Relaxed structures: Pd(001) on Al2O3(01−12) (corundum structure)

The metal film is strained to fit the substrate, and the learned potential PET-MAD placed it. DFT then relaxed the substrate's upper half and the film's two nearest planes, with the rest of the film rigid.

The substrate's slab alone (36 Al and 54 O atoms), relaxed in r2SCAN+rVV10:
90
Lattice="0 5.1205 0 -14.2563 0 0 0 0 28.1133" pbc="T T F"
O -13.491 1.453 5.5
O -8.739 1.453 5.5
O -3.987 1.453 5.5
O -12.646 4.013 5.5
O -7.894 4.013 5.5
O -3.142 4.013 5.5
Al -12.015 0.559 5.905
Al -7.263 0.559 5.905
Al -2.511 0.559 5.905
Al -14.122 3.12 5.905
Al -9.37 3.12 5.905
Al -4.618 3.12 5.905
O -10.951 2.035 6.42
O -6.199 2.035 6.42
O -1.447 2.035 6.42
O -10.434 4.595 6.42
O -5.682 4.595 6.42
O -0.93 4.595 6.42
Al -9.52 0.916 7.186
Al -4.768 0.916 7.186
Al -0.016 0.916 7.186
Al -11.865 3.477 7.186
Al -7.113 3.477 7.186
Al -2.361 3.477 7.186
O -12.614 0.176 7.635
O -7.862 0.176 7.635
O -3.11 0.176 7.635
O -13.524 2.736 7.635
O -8.771 2.736 7.635
O -4.019 2.736 7.635
O -10.242 1.002 8.912
O -5.49 1.002 8.912
O -0.738 1.002 8.912
O -11.143 3.562 8.912
O -6.391 3.562 8.912
O -1.639 3.562 8.912
Al -11.883 0.23 9.304
Al -7.13 0.23 9.304
Al -2.378 0.23 9.304
Al -14.255 2.791 9.304
Al -9.502 2.791 9.304
Al -4.75 2.791 9.304
O -12.8 1.672 9.998
O -8.048 1.672 9.998
O -3.296 1.672 9.998
O -13.336 4.233 9.998
O -8.584 4.233 9.998
O -3.832 4.233 9.998
Al -14.255 0.554 10.691
Al -9.502 0.554 10.691
Al -4.75 0.554 10.691
Al -11.882 3.115 10.691
Al -7.13 3.115 10.691
Al -2.378 3.115 10.691
O -10.242 2.343 11.082
O -5.49 2.343 11.082
O -0.738 2.343 11.082
O -11.143 4.903 11.082
O -6.391 4.903 11.082
O -1.639 4.903 11.082
O -13.524 0.609 12.359
O -8.772 0.609 12.359
O -4.02 0.609 12.359
O -12.613 3.169 12.359
O -7.861 3.169 12.359
O -3.109 3.169 12.359
Al -9.52 2.429 12.808
Al -4.768 2.429 12.808
Al -0.016 2.429 12.808
Al -11.865 4.989 12.808
Al -7.113 4.989 12.808
Al -2.361 4.989 12.808
O -10.951 1.31 13.573
O -6.199 1.31 13.573
O -1.447 1.31 13.573
O -10.434 3.87 13.573
O -5.682 3.87 13.573
O -0.93 3.87 13.573
Al -14.122 0.226 14.088
Al -9.37 0.226 14.088
Al -4.618 0.226 14.088
Al -12.015 2.786 14.088
Al -7.263 2.786 14.088
Al -2.511 2.786 14.088
O -13.491 1.893 14.493
O -8.739 1.893 14.493
O -3.987 1.893 14.493
O -12.646 4.453 14.493
O -7.894 4.453 14.493
O -3.142 4.453 14.493

The strained film alone (40 Pd atoms), relaxed in r2SCAN+rVV10:
40
Lattice="0 5.1205 0 -14.2563 0 0 0 0 28.1133" pbc="T T F"
Pd -11.998 0.578 16.341
Pd -9.147 0.578 16.341
Pd -6.295 0.578 16.341
Pd -3.444 0.578 16.341
Pd -0.593 0.578 16.341
Pd -11.998 3.138 16.341
Pd -9.147 3.138 16.341
Pd -6.295 3.138 16.341
Pd -3.444 3.138 16.341
Pd -0.593 3.138 16.341
Pd -13.423 1.859 18.312
Pd -10.572 1.859 18.312
Pd -7.721 1.859 18.312
Pd -4.869 1.859 18.312
Pd -2.018 1.859 18.312
Pd -13.423 4.419 18.312
Pd -10.572 4.419 18.312
Pd -7.721 4.419 18.312
Pd -4.869 4.419 18.312
Pd -2.018 4.419 18.312
Pd -11.996 0.58 20.294
Pd -9.145 0.58 20.294
Pd -6.294 0.58 20.294
Pd -3.442 0.58 20.294
Pd -0.591 0.58 20.294
Pd -11.996 3.14 20.294
Pd -9.145 3.14 20.294
Pd -6.294 3.14 20.294
Pd -3.442 3.14 20.294
Pd -0.591 3.14 20.294
Pd -13.422 1.86 22.24
Pd -10.57 1.86 22.24
Pd -7.719 1.86 22.24
Pd -4.868 1.86 22.24
Pd -2.017 1.86 22.24
Pd -13.422 4.42 22.24
Pd -10.57 4.42 22.24
Pd -7.719 4.42 22.24
Pd -4.868 4.42 22.24
Pd -2.017 4.42 22.24
